Relaxed point defects in HfSb2O7 (C2/c)

Each is one defect in a periodic cell, named by the atoms that it adds and removes. Nearby atoms may have rearranged, and its site needn't be the most stable one. Unless it was free, the lattice is the bulk crystal's, which may come from another functional.

One Hf vacancy (Hf7O56Sb16, charge -4), loosely relaxed in r2SCAN:
79
Lattice="-8.7855 -2.4098 5.339 -8.9395 -2.4098 -5.7365 0.077 -9.6392 5.5378" pbc="T T T"
O -8.948 -2.805 -4.358
Sb -10.645 -3.653 -4.085
O -6.386 -2.708 -2.941
O -10.162 -4.47 -2.434
Sb -7.153 -5.943 -1.868
O -8.869 -6.812 -1.616
Sb -10.606 -5.997 -1.325
O -12.469 -5.45 -1.305
O -3.684 -2.854 -1.126
O -7.573 -4.418 -0.76
O -7.649 -9.237 -0.737
O -15.294 -4.58 -0.405
O -11.349 -7.598 -0.211
O -6.375 -6.858 -0.192
O -6.326 -2.1 -0.165
Hf -4.444 -5.995 -0.104
Hf -4.43 -1.204 -0.102
O -10.072 -5.219 0.333
O -10.148 -10.038 0.357
O -1.312 -2.766 0.531
O -14.07 -6.835 0.732
Sb -15.999 -6.025 0.667
Sb -7.118 -8.46 0.923
Sb -7.127 -3.668 0.948
O -5.178 -4.38 0.969
O -8.854 -7.644 1.213
O -8.837 -2.832 1.193
O -12.501 -9.236 1.433
Sb -10.603 -3.664 1.353
Sb -10.569 -8.515 1.465
O -3.602 -6.788 1.612
O -12.405 -4.378 1.552
O -3.646 -1.961 1.643
O -16.415 -7.544 1.803
O -7.56 -9.988 2.031
O -7.534 -5.224 2.015
O -15.15 -9.917 2.401
Hf -13.232 -5.906 2.352
O -11.335 -11.749 2.539
Hf -4.337 -8.53 2.521
O -11.358 -6.95 2.534
Hf -13.274 -10.961 2.584
O -6.304 -7.534 2.646
O -6.341 -2.729 2.589
O -2.479 -4.513 2.688
Hf -4.447 -3.517 2.813
O -10.092 -9.322 3.133
O -10.074 -4.453 3.074
O -1.249 -6.823 3.318
O -14.103 -12.49 3.383
O -14.006 -7.63 3.502
Sb -7.078 -10.804 3.681
O -5.137 -10.086 3.691
Sb -7.098 -6.033 3.7
O -5.18 -5.258 3.722
O -8.775 -11.652 3.955
O -8.831 -6.864 3.951
O -12.438 -10.031 4.205
Sb -10.527 -5.961 4.17
Sb -10.509 -10.841 4.269
Sb -1.655 -8.378 4.386
O -3.605 -7.667 4.364
O -7.47 -9.28 4.802
O -7.572 -4.535 4.793
O -11.213 -12.286 5.342
O -11.312 -7.514 5.278
O -6.257 -6.942 5.394
Hf -4.339 -6.052 5.438
O -2.457 -9.946 5.498
O -9.996 -9.922 5.879
O -14.039 -11.414 6.241
O -5.099 -9.193 6.46
Sb -7.041 -8.495 6.502
O -8.737 -7.593 6.721
Sb -10.471 -8.423 6.972
O -7.494 -10.003 7.6
O -11.228 -11.727 8.084
Sb -6.967 -10.793 9.321
O -8.732 -11.625 9.48

One Sb vacancy (Hf8O56Sb15, charge -5), loosely relaxed in r2SCAN:
79
Lattice="-8.7855 -2.4098 5.339 -8.9395 -2.4098 -5.7365 0.077 -9.6392 5.5378" pbc="T T T"
O -8.889 -2.825 -4.348
Sb -10.619 -3.642 -4.1
O -6.431 -2.813 -2.855
O -10.255 -4.411 -2.384
Sb -7.179 -5.946 -1.838
O -8.936 -6.766 -1.527
O -12.734 -5.334 -1.531
Sb -10.686 -5.953 -1.295
O -3.76 -2.933 -1.07
O -7.551 -9.271 -0.728
O -7.723 -4.513 -0.698
O -11.369 -7.63 -0.268
O -15.126 -4.525 -0.305
O -6.315 -6.9 -0.201
Hf -12.903 -3.786 -0.205
O -6.289 -2.097 -0.207
Hf -4.407 -1.242 -0.14
O -10.122 -10.044 0.303
O -11.147 -5.041 0.291
O -14.003 -6.802 0.744
Sb -15.931 -6.05 0.749
O -1.246 -2.832 0.674
Sb -7.051 -8.471 0.935
O -5.33 -4.39 0.858
Sb -7.314 -3.61 0.975
O -8.817 -7.653 1.174
O -8.83 -2.645 1.174
O -12.484 -9.27 1.401
Sb -10.543 -8.521 1.409
O -3.627 -6.741 1.593
O -3.626 -2.004 1.597
O -13.007 -4.122 1.698
O -16.42 -7.611 1.799
O -7.478 -10.013 2.031
O -7.54 -5.231 2.046
O -11.325 -11.698 2.438
O -15.149 -9.935 2.424
Hf -13.064 -5.912 2.38
Hf -13.242 -10.906 2.543
O -11.341 -7.058 2.532
Hf -4.417 -3.712 2.544
Hf -4.235 -8.593 2.562
O -6.26 -7.55 2.601
O -2.46 -4.526 2.75
O -6.232 -2.733 2.654
O -10.004 -9.315 3.066
O -10.211 -4.535 3.107
O -1.19 -6.843 3.328
O -14.055 -7.599 3.468
O -13.936 -12.498 3.583
Sb -7.051 -10.837 3.707
Sb -7.069 -6.037 3.695
O -5.143 -5.312 3.684
O -5.181 -9.964 3.788
O -8.784 -11.655 3.896
O -12.415 -9.88 4.086
O -8.735 -6.931 4.057
Sb -10.47 -10.786 4.207
Sb -10.415 -5.937 4.236
Sb -1.598 -8.453 4.337
O -3.602 -7.643 4.382
O -7.518 -9.323 4.837
O -7.456 -4.509 4.829
O -11.451 -12.105 5.106
Hf -13.205 -8.338 5.155
O -11.286 -7.468 5.345
O -6.242 -6.968 5.403
Hf -4.335 -6.095 5.417
O -2.413 -9.977 5.506
O -10.01 -9.906 5.838
O -13.947 -11.538 6.195
O -5.084 -9.223 6.51
Sb -7.026 -8.514 6.498
O -8.722 -7.635 6.792
Sb -10.461 -8.466 6.997
O -7.383 -9.998 7.654
O -11.238 -11.669 8.159
Sb -6.889 -10.842 9.32
O -8.623 -11.653 9.571

One Sb vacancy (Hf8O56Sb15, charge -4, atomic moments summing to 0.8 μB), loosely relaxed in r2SCAN:
79
Lattice="-8.7855 -2.4098 5.339 -8.9395 -2.4098 -5.7365 0.077 -9.6392 5.5378" pbc="T T T"
O -8.892 -2.817 -4.334
Sb -10.618 -3.643 -4.103
O -6.437 -2.816 -2.851
O -10.25 -4.423 -2.395
Sb -7.176 -5.938 -1.836
O -8.926 -6.757 -1.515
O -12.735 -5.33 -1.531
Sb -10.678 -5.953 -1.286
O -3.674 -2.881 -1.11
O -7.558 -9.27 -0.737
O -7.718 -4.498 -0.686
O -11.368 -7.629 -0.259
O -15.131 -4.528 -0.315
O -6.324 -6.897 -0.203
Hf -12.91 -3.782 -0.209
O -6.303 -2.112 -0.178
Hf -4.399 -1.216 -0.132
O -10.121 -10.044 0.313
O -11.154 -5.045 0.3
O -1.244 -2.808 0.618
O -14.011 -6.803 0.735
Sb -15.942 -6.049 0.74
Sb -7.059 -8.476 0.93
O -5.307 -4.403 0.861
Sb -7.238 -3.631 0.971
O -8.817 -7.646 1.173
O -8.877 -2.779 1.256
O -12.478 -9.248 1.419
Sb -10.536 -8.518 1.414
O -3.618 -6.753 1.599
O -3.623 -2.01 1.589
O -13.013 -4.124 1.698
O -16.42 -7.608 1.802
O -7.489 -10.02 2.026
O -7.575 -5.204 2.064
O -11.324 -11.7 2.441
O -15.149 -9.936 2.42
Hf -13.094 -5.92 2.36
Hf -13.244 -10.909 2.538
Hf -4.388 -3.718 2.548
Hf -4.236 -8.604 2.564
O -6.262 -7.546 2.593
O -11.314 -7.014 2.551
O -6.241 -2.741 2.624
O -2.447 -4.525 2.748
O -10 -9.311 3.074
O -10.234 -4.444 3.095
O -1.184 -6.838 3.328
O -14.046 -7.586 3.484
O -13.941 -12.503 3.572
Sb -7.059 -10.835 3.702
Sb -7.055 -6.036 3.695
O -5.139 -5.31 3.683
O -5.19 -9.984 3.79
O -8.776 -11.665 3.976
O -8.756 -6.896 4.005
O -12.413 -9.893 4.086
Sb -10.478 -10.787 4.205
Sb -10.437 -5.948 4.212
Sb -1.599 -8.438 4.344
O -3.606 -7.649 4.385
O -7.516 -9.319 4.833
O -7.465 -4.509 4.821
O -11.446 -12.113 5.111
Hf -13.206 -8.379 5.167
O -11.294 -7.472 5.339
O -6.248 -6.965 5.396
Hf -4.332 -6.102 5.42
O -2.416 -9.972 5.509
O -10.005 -9.928 5.85
O -13.951 -11.535 6.193
O -5.082 -9.216 6.503
Sb -7.032 -8.509 6.498
O -8.726 -7.626 6.775
Sb -10.457 -8.47 6.993
O -7.388 -10.024 7.626
O -11.238 -11.68 8.174
Sb -6.895 -10.84 9.315
O -8.629 -11.655 9.558

One interstitial O atom (Hf8O57Sb16, charge -2), loosely relaxed in r2SCAN:
81
Lattice="-8.7855 -2.4098 5.339 -8.9395 -2.4098 -5.7365 0.077 -9.6392 5.5378" pbc="T T T"
O -8.866 -2.799 -4.363
Sb -10.557 -3.677 -4.086
O -6.337 -2.639 -2.991
O -10.116 -4.516 -2.414
Sb -7.193 -5.92 -1.837
O -8.856 -6.874 -1.597
Sb -10.558 -6.015 -1.274
O -12.478 -5.238 -1.317
O -3.605 -2.833 -1.107
O -7.786 -4.522 -0.633
O -15.105 -4.532 -0.391
O -11.354 -7.583 -0.234
O -6.326 -6.941 -0.155
O -11.034 -3.011 -0.205
O -6.298 -2.138 -0.182
O -10.01 -10.001 0.322
O -10.129 -5.385 0.485
Sb -15.926 -6.03 0.705
O -13.99 -6.842 0.788
Sb -7.14 -8.49 0.943
Sb -7.096 -3.679 0.941
O -5.156 -4.339 0.951
O -12.385 -9.4 1.206
O -8.849 -7.652 1.243
O -8.78 -2.839 1.307
O -12.461 -4.337 1.439
Sb -10.55 -8.548 1.487
Sb -10.459 -3.773 1.507
O -3.617 -6.846 1.586
O -3.566 -2.013 1.644
O -16.405 -7.548 1.804
O -7.49 -5.235 2.031
O -7.605 -9.982 2.073
O -15.144 -9.889 2.41
O -11.253 -11.794 2.492
Hf -13.24 -5.959 2.501
Hf -13.195 -10.741 2.633
O -6.265 -7.566 2.621
O -11.336 -6.946 2.553
O -6.273 -2.747 2.594
Hf -4.34 -8.479 2.656
Hf -4.359 -3.61 2.713
O -2.476 -4.562 2.774
O -10.111 -9.38 3.173
O -10.013 -4.508 3.201
O -1.204 -6.903 3.311
O -14.051 -12.567 3.428
O -12.69 -9.077 3.526
Sb -7.051 -10.794 3.708
O -5.11 -10.089 3.75
O -14.266 -7.295 3.666
Sb -7.067 -6.027 3.711
O -5.116 -5.283 3.686
O -8.707 -11.725 3.981
O -8.772 -6.894 3.984
Sb -10.452 -10.973 4.253
Sb -10.487 -6.046 4.254
Sb -1.612 -8.424 4.422
O -3.556 -7.681 4.353
O -12.449 -11.113 4.549
O -16.322 -11.694 4.596
O -7.466 -9.291 4.835
O -7.44 -4.471 4.785
Hf -13.028 -13.044 5.152
Hf -13.239 -8.415 5.207
O -11.28 -7.525 5.381
O -6.226 -6.944 5.374
Hf -4.313 -6.037 5.425
Hf -4.334 -10.821 5.519
O -2.416 -9.959 5.512
O -10.059 -10.054 5.89
O -9.993 -5.207 5.905
O -14.045 -11.718 6.381
O -5.086 -9.204 6.537
Sb -7.008 -8.486 6.518
O -8.741 -7.649 6.729
Sb -10.453 -8.508 6.981
O -7.471 -10.021 7.585
O -11.219 -11.798 8.094
Sb -6.979 -10.841 9.253
O -8.687 -11.696 9.526

One interstitial O atom (Hf8O57Sb16, charge -1, atomic moments summing to 0.9 μB), loosely relaxed in r2SCAN:
81
Lattice="-8.7855 -2.4098 5.339 -8.9395 -2.4098 -5.7365 0.077 -9.6392 5.5378" pbc="T T T"
O -8.861 -2.803 -4.363
Sb -10.548 -3.691 -4.089
O -6.329 -2.668 -2.974
O -10.103 -4.51 -2.411
Sb -7.175 -5.955 -1.849
O -8.847 -6.88 -1.589
Sb -10.549 -6.012 -1.284
O -12.471 -5.217 -1.306
O -3.612 -2.849 -1.117
O -7.689 -4.501 -0.677
O -15.096 -4.523 -0.389
O -11.355 -7.572 -0.23
O -6.295 -2.137 -0.172
O -6.344 -6.932 -0.129
Hf -4.495 -5.996 0.006
Hf -4.396 -1.218 -0.033
O -10.023 -10.016 0.338
O -10.105 -5.342 0.455
Sb -15.924 -6.039 0.706
O -13.99 -6.835 0.77
Sb -7.107 -3.669 0.943
Sb -7.14 -8.491 0.954
O -5.158 -4.332 0.964
O -12.402 -9.361 1.248
O -8.844 -7.644 1.244
O -8.795 -2.828 1.271
O -12.466 -4.335 1.419
Sb -10.542 -8.532 1.462
Sb -10.47 -3.758 1.502
O -3.608 -6.846 1.638
O -3.569 -2.013 1.649
O -16.383 -7.567 1.802
O -7.494 -5.227 2.027
O -7.595 -9.992 2.073
O -15.135 -9.923 2.395
O -11.258 -11.813 2.508
Hf -13.19 -10.815 2.542
Hf -13.216 -5.949 2.462
O -6.262 -7.561 2.619
O -11.347 -6.968 2.551
O -6.278 -2.74 2.598
Hf -4.344 -8.487 2.69
Hf -4.366 -3.583 2.749
O -2.479 -4.552 2.779
O -10.198 -9.354 3.177
O -10.032 -4.523 3.187
O -1.204 -6.898 3.329
O -14.032 -12.556 3.429
O -12.857 -9.115 3.569
O -14.175 -7.392 3.624
Sb -7.035 -10.81 3.707
O -5.105 -10.106 3.743
Sb -7.078 -6.024 3.71
O -5.121 -5.277 3.686
O -8.697 -11.737 3.968
O -8.778 -6.905 3.977
Sb -10.413 -10.952 4.254
Sb -10.493 -6.063 4.253
Sb -1.61 -8.431 4.427
O -3.554 -7.692 4.382
O -12.413 -10.937 4.516
O -16.311 -11.691 4.599
O -7.474 -9.302 4.82
O -7.449 -4.468 4.783
Hf -13.034 -13.016 5.148
O -11.008 -12.589 5.335
O -11.301 -7.555 5.375
O -6.225 -6.952 5.366
Hf -4.321 -6.037 5.417
O -2.411 -9.968 5.518
O -10.04 -10.046 5.902
O -10.003 -5.229 5.906
O -14.019 -11.686 6.363
O -5.089 -9.224 6.514
Sb -7.02 -8.495 6.502
O -8.738 -7.638 6.73
Sb -10.441 -8.503 6.996
O -7.465 -10.024 7.585
O -11.223 -11.8 8.099
Sb -6.986 -10.84 9.257
O -8.689 -11.704 9.52

One interstitial Hf atom (Hf9O56Sb16, charge +4), loosely relaxed in r2SCAN:
81
Lattice="-8.7855 -2.4098 5.339 -8.9395 -2.4098 -5.7365 0.077 -9.6392 5.5378" pbc="T T T"
O -8.917 -2.851 -4.283
Sb -10.711 -3.737 -4.014
O -6.414 -2.697 -2.943
O -10.124 -4.442 -2.353
Sb -7.194 -5.93 -1.872
O -8.845 -6.872 -1.538
O -12.535 -5.227 -1.352
Sb -10.56 -6.006 -1.325
O -3.642 -2.832 -1.093
O -7.622 -4.406 -0.778
O -7.597 -9.424 -0.495
O -6.26 -6.844 -0.252
O -15.301 -4.466 -0.282
Hf -13.265 -3.629 -0.31
O -11.44 -7.495 -0.227
O -6.302 -2.11 -0.123
O -10.434 -9.893 0.217
O -10.122 -5.28 0.401
O -14.018 -6.77 0.744
Sb -15.917 -6.164 0.7
Hf -8.715 -10.543 0.889
Sb -6.961 -8.199 0.92
O -5.197 -4.379 0.931
Sb -7.14 -3.683 0.924
O -8.852 -7.932 1.101
O -8.823 -2.772 1.232
O -12.481 -4.355 1.428
Sb -10.51 -3.695 1.406
O -12.557 -9.131 1.466
Sb -10.718 -8.287 1.465
O -3.61 -6.772 1.579
O -3.656 -2.002 1.645
O -16.472 -7.623 1.77
O -7.56 -5.26 1.961
O -7.295 -9.873 2.094
O -15.186 -9.931 2.42
O -11.381 -11.8 2.541
Hf -13.283 -10.792 2.489
Hf -13.307 -5.906 2.527
Hf -4.374 -8.439 2.595
O -6.247 -7.468 2.616
O -11.381 -6.892 2.636
O -6.314 -2.743 2.622
O -9.939 -9.612 2.677
Hf -4.379 -3.675 2.678
O -2.469 -4.525 2.764
O -10.082 -4.371 3.149
O -1.224 -6.906 3.282
O -14.057 -12.448 3.528
O -14.043 -7.613 3.472
O -5.101 -10.111 3.69
Sb -7.14 -5.952 3.703
O -5.199 -5.235 3.725
O -8.765 -11.627 3.827
Sb -7.019 -10.812 3.821
O -8.836 -6.851 3.892
O -12.331 -9.975 4.127
Sb -10.491 -10.83 4.198
Sb -1.786 -8.44 4.26
Sb -10.477 -5.897 4.252
O -3.657 -7.677 4.355
O -7.568 -4.387 4.741
O -7.468 -9.229 4.786
Hf -13.109 -8.302 5.163
O -11.284 -12.363 5.296
O -11.247 -7.468 5.321
O -6.313 -6.873 5.378
Hf -4.41 -6.051 5.42
Hf -4.334 -10.791 5.473
O -2.433 -9.937 5.505
O -9.978 -9.938 5.79
O -9.979 -5.155 5.939
O -13.932 -11.52 6.185
O -5.119 -9.155 6.487
Sb -7.079 -8.431 6.482
O -8.771 -7.57 6.74
Sb -10.453 -8.468 6.96
O -7.523 -9.985 7.571
O -11.275 -11.756 7.989
Sb -6.965 -10.82 9.166
O -8.714 -11.452 9.882

One interstitial Hf atom (Hf9O56Sb16, charge +3, atomic moments summing to 0.9 μB), loosely relaxed in r2SCAN:
81
Lattice="-8.7855 -2.4098 5.339 -8.9395 -2.4098 -5.7365 0.077 -9.6392 5.5378" pbc="T T T"
O -8.916 -2.832 -4.279
Sb -10.71 -3.726 -4.017
O -6.419 -2.708 -2.938
O -10.127 -4.448 -2.357
Sb -7.184 -5.932 -1.877
O -8.842 -6.865 -1.536
O -12.541 -5.217 -1.36
Sb -10.568 -6.011 -1.327
O -3.648 -2.821 -1.085
O -7.623 -4.414 -0.774
O -7.569 -9.431 -0.501
O -11.46 -7.49 -0.253
O -6.227 -6.835 -0.282
O -15.293 -4.474 -0.261
Hf -13.283 -3.627 -0.309
O -6.305 -2.112 -0.121
O -10.448 -9.896 0.22
O -10.128 -5.287 0.405
Sb -15.919 -6.16 0.706
O -14.014 -6.778 0.753
Hf -8.713 -10.508 0.876
Sb -6.953 -8.173 0.925
O -5.189 -4.388 0.926
Sb -7.131 -3.689 0.922
O -8.864 -7.957 1.096
O -8.819 -2.785 1.24
O -12.481 -4.36 1.424
Sb -10.518 -3.692 1.4
O -12.578 -9.131 1.472
Sb -10.73 -8.287 1.471
O -3.616 -6.772 1.57
O -3.655 -2.013 1.646
O -16.475 -7.624 1.77
O -7.549 -5.274 1.957
O -7.287 -9.871 2.098
O -15.19 -9.936 2.423
O -11.397 -11.81 2.545
Hf -13.281 -10.793 2.491
Hf -13.312 -5.892 2.53
Hf -4.383 -8.447 2.593
O -6.224 -7.46 2.649
O -6.305 -2.752 2.603
O -9.949 -9.634 2.685
O -11.401 -6.887 2.664
Hf -4.374 -3.678 2.676
O -2.467 -4.522 2.755
O -10.085 -4.367 3.146
O -1.231 -6.909 3.279
O -14.042 -12.448 3.52
O -14.04 -7.597 3.465
O -5.09 -10.118 3.695
Sb -7.129 -5.957 3.708
O -5.198 -5.22 3.734
Sb -7.027 -10.81 3.812
O -8.762 -11.646 3.85
O -8.839 -6.839 3.884
O -12.331 -9.97 4.126
Sb -10.487 -10.843 4.2
Sb -1.793 -8.444 4.271
O -3.669 -7.679 4.348
Sb -10.483 -5.891 4.256
O -7.567 -4.388 4.743
O -7.463 -9.223 4.783
Hf -13.096 -8.295 5.146
O -11.287 -12.372 5.297
O -11.236 -7.466 5.318
O -6.314 -6.861 5.388
Hf -4.396 -6.055 5.418
Hf -4.343 -10.789 5.481
O -2.444 -9.954 5.519
O -9.981 -9.942 5.795
O -9.976 -5.149 5.938
O -13.914 -11.52 6.178
O -5.116 -9.152 6.489
Sb -7.08 -8.42 6.477
O -8.775 -7.564 6.74
Sb -10.454 -8.467 6.96
O -7.522 -9.985 7.546
O -11.276 -11.754 7.982
Sb -6.967 -10.821 9.146
O -8.718 -11.444 9.893

One interstitial Sb atom (Hf8O56Sb17, charge +5), loosely relaxed in r2SCAN:
81
Lattice="-8.7855 -2.4098 5.339 -8.9395 -2.4098 -5.7365 0.077 -9.6392 5.5378" pbc="T T T"
O -8.861 -2.897 -4.263
Sb -10.736 -3.739 -3.987
O -6.418 -2.734 -2.97
O -10.146 -4.47 -2.341
Sb -7.169 -6.005 -1.851
O -8.833 -6.917 -1.537
Sb -10.537 -6.046 -1.298
O -12.561 -5.275 -1.327
O -3.628 -2.843 -1.069
O -7.619 -4.45 -0.807
O -7.588 -9.401 -0.587
Hf -13.218 -3.626 -0.304
O -11.335 -7.597 -0.205
O -6.263 -6.885 -0.222
O -15.412 -4.465 -0.24
O -6.315 -2.148 -0.145
O -10.134 -10.059 0.371
O -10.126 -5.276 0.406
Sb -8.364 -10.829 0.531
O -1.193 -2.73 0.615
O -13.958 -6.814 0.76
Sb -15.859 -6.306 0.752
O -5.191 -4.411 0.921
Sb -7.132 -3.741 0.892
Sb -7.044 -8.184 0.964
O -8.853 -7.637 1.143
O -8.796 -2.815 1.257
O -12.439 -9.223 1.416
O -12.488 -4.362 1.446
Sb -10.499 -3.713 1.438
Sb -10.6 -8.352 1.54
O -3.619 -6.807 1.613
O -3.678 -1.997 1.647
O -16.489 -7.726 1.788
O -7.556 -9.929 2.018
O -7.527 -5.296 1.966
O -15.171 -9.989 2.419
Hf -13.246 -10.793 2.455
O -11.344 -11.776 2.553
Hf -4.382 -8.485 2.582
O -11.365 -6.89 2.624
Hf -13.262 -5.927 2.558
O -6.284 -2.787 2.585
O -6.268 -7.542 2.656
Hf -4.335 -3.718 2.654
O -2.448 -4.565 2.791
O -10.02 -9.352 3.045
O -10.063 -4.4 3.176
O -1.218 -6.919 3.362
O -14.031 -12.497 3.502
O -14.026 -7.659 3.47
O -5.17 -10.156 3.66
Sb -7.103 -5.976 3.706
O -5.162 -5.272 3.715
Sb -7.086 -10.864 3.807
O -8.812 -11.684 3.883
O -8.795 -6.852 3.962
Sb -10.505 -10.809 4.238
O -12.417 -10.073 4.189
Sb -1.797 -8.458 4.313
Sb -10.461 -5.936 4.276
O -3.646 -7.739 4.393
O -7.494 -9.245 4.737
O -7.506 -4.402 4.758
Hf -13.097 -8.348 5.171
O -11.301 -12.372 5.327
Hf -4.354 -10.811 5.446
O -11.242 -7.502 5.352
O -6.258 -6.87 5.385
Hf -4.312 -6.047 5.401
O -2.42 -9.944 5.533
O -10.013 -10.037 5.906
O -14.042 -11.602 6.235
Sb -7.066 -8.409 6.415
O -5.143 -9.202 6.484
O -8.769 -7.594 6.742
Sb -10.435 -8.508 6.997
O -7.586 -9.988 7.455
O -11.27 -11.787 8.039
Sb -6.89 -10.816 8.961
O -8.65 -11.523 9.744

One interstitial Sb atom (Hf8O56Sb17, charge +3), loosely relaxed in r2SCAN:
81
Lattice="-8.7855 -2.4098 5.339 -8.9395 -2.4098 -5.7365 0.077 -9.6392 5.5378" pbc="T T T"
O -8.836 -2.833 -4.224
Sb -10.709 -3.675 -4.019
O -6.415 -2.759 -2.871
O -10.157 -4.439 -2.371
Sb -7.15 -6.034 -1.859
O -8.845 -6.892 -1.53
Sb -10.549 -6.003 -1.31
O -12.562 -5.284 -1.339
O -3.613 -2.82 -1.059
O -7.628 -4.474 -0.83
O -7.586 -9.239 -0.478
Hf -13.218 -8.382 -0.328
O -11.315 -7.558 -0.202
O -6.256 -6.851 -0.201
O -6.316 -2.155 -0.21
O -15.326 -4.476 -0.04
Sb -8.282 -10.802 0.411
O -10.103 -9.995 0.403
O -10.113 -5.217 0.372
O -13.95 -6.797 0.795
Sb -15.855 -6.256 0.804
Sb -7.109 -3.754 0.845
O -5.148 -4.439 0.861
Sb -7.093 -8.114 1.031
O -8.889 -7.514 1.289
O -8.779 -2.841 1.28
O -12.432 -9.2 1.4
O -12.482 -4.354 1.435
Sb -10.527 -3.676 1.423
Sb -10.591 -8.356 1.562
O -3.594 -6.799 1.599
O -3.637 -1.985 1.638
O -16.477 -7.718 1.793
O -7.495 -5.299 1.947
O -7.586 -9.927 2.023
Hf -13.245 -10.819 2.443
O -15.19 -10.014 2.399
O -6.208 -2.82 2.389
O -11.285 -11.713 2.515
Hf -4.369 -8.484 2.56
O -11.374 -6.887 2.646
Hf -13.254 -5.887 2.568
Hf -4.326 -3.691 2.609
O -6.233 -7.485 2.678
O -2.429 -4.563 2.784
O -10.039 -9.298 3.116
O -10.066 -4.411 3.139
O -1.154 -6.957 3.33
O -13.853 -12.468 3.459
O -14.017 -7.664 3.451
O -5.133 -10.145 3.653
Sb -7.075 -5.901 3.712
O -5.14 -5.228 3.705
Sb -7.094 -10.824 3.775
O -8.804 -11.667 3.958
O -8.753 -6.788 4.02
Sb -10.515 -10.811 4.234
O -12.414 -10.055 4.162
Sb -10.454 -5.917 4.271
Sb -1.827 -8.425 4.37
O -3.646 -7.66 4.373
O -7.431 -9.119 4.574
O -7.445 -4.331 4.773
Hf -13.071 -8.356 5.14
Hf -13.254 -13.251 5.197
O -11.334 -12.347 5.333
O -11.222 -7.473 5.358
O -6.238 -6.793 5.384
Hf -4.388 -10.811 5.458
O -2.504 -9.9 5.581
O -10.017 -10.01 5.887
O -9.948 -5.073 5.918
O -14.044 -11.571 6.254
Sb -7.067 -8.353 6.308
O -5.125 -9.149 6.429
O -8.766 -7.559 6.738
O -7.562 -10.041 7.038
Sb -10.417 -8.499 7.003
O -11.274 -11.765 8.063
Sb -6.972 -10.782 8.679
O -8.842 -11.612 9.832

One interstitial Sb atom (Hf8O56Sb17, charge +4, atomic moments summing to 0.9 μB), loosely relaxed in r2SCAN:
81
Lattice="-8.7855 -2.4098 5.339 -8.9395 -2.4098 -5.7365 0.077 -9.6392 5.5378" pbc="T T T"
O -8.857 -2.886 -4.248
Sb -10.727 -3.722 -3.999
O -6.42 -2.769 -2.891
O -10.158 -4.465 -2.348
Sb -7.163 -6.029 -1.847
O -8.841 -6.918 -1.528
Sb -10.546 -6.036 -1.299
O -12.573 -5.291 -1.33
O -3.627 -2.845 -1.06
O -7.629 -4.473 -0.812
O -7.568 -9.352 -0.536
Hf -13.291 -3.639 -0.31
O -11.328 -7.59 -0.201
O -6.262 -6.879 -0.208
O -6.322 -2.153 -0.157
O -15.363 -4.498 -0.092
O -10.114 -10.041 0.391
O -10.127 -5.261 0.396
Sb -8.318 -10.835 0.483
O -1.188 -2.717 0.604
O -13.955 -6.83 0.788
Sb -15.857 -6.297 0.787
O -5.177 -4.436 0.896
Sb -7.127 -3.757 0.875
Sb -7.07 -8.166 0.996
O -8.874 -7.589 1.212
O -8.796 -2.838 1.268
O -12.438 -9.229 1.41
O -12.495 -4.374 1.442
Sb -10.521 -3.705 1.433
Sb -10.596 -8.37 1.556
O -3.612 -6.81 1.612
O -3.665 -2.001 1.646
O -16.492 -7.735 1.799
O -7.577 -9.937 2.035
O -7.518 -5.308 1.96
O -15.183 -10.01 2.413
O -11.328 -11.763 2.543
Hf -13.245 -10.813 2.45
O -6.251 -2.817 2.49
Hf -4.381 -8.492 2.579
O -11.371 -6.902 2.639
Hf -13.26 -5.925 2.568
Hf -4.327 -3.719 2.631
O -6.258 -7.526 2.672
O -2.44 -4.57 2.79
O -10.042 -9.338 3.092
O -10.075 -4.41 3.164
O -1.201 -6.935 3.353
O -13.971 -12.498 3.474
O -14.025 -7.676 3.466
O -5.156 -10.157 3.663
Sb -7.093 -5.948 3.711
O -5.154 -5.262 3.712
Sb -7.094 -10.861 3.801
O -8.816 -11.691 3.921
O -8.778 -6.833 3.985
Sb -10.518 -10.829 4.243
O -12.427 -10.083 4.184
Sb -1.803 -8.454 4.341
Sb -10.461 -5.939 4.275
O -3.645 -7.718 4.391
O -7.472 -9.203 4.675
O -7.479 -4.382 4.774
Hf -13.088 -8.366 5.161
O -11.331 -12.378 5.335
O -11.237 -7.501 5.357
O -6.248 -6.841 5.385
Hf -4.292 -6.019 5.402
Hf -4.37 -10.819 5.45
O -2.456 -9.938 5.56
O -10.019 -10.039 5.903
O -14.043 -11.599 6.251
Sb -7.07 -8.378 6.367
O -5.145 -9.193 6.467
O -8.776 -7.577 6.734
Sb -10.428 -8.513 7
O -7.606 -10.002 7.272
O -11.277 -11.786 8.051
Sb -6.911 -10.799 8.811
O -8.713 -11.545 9.764
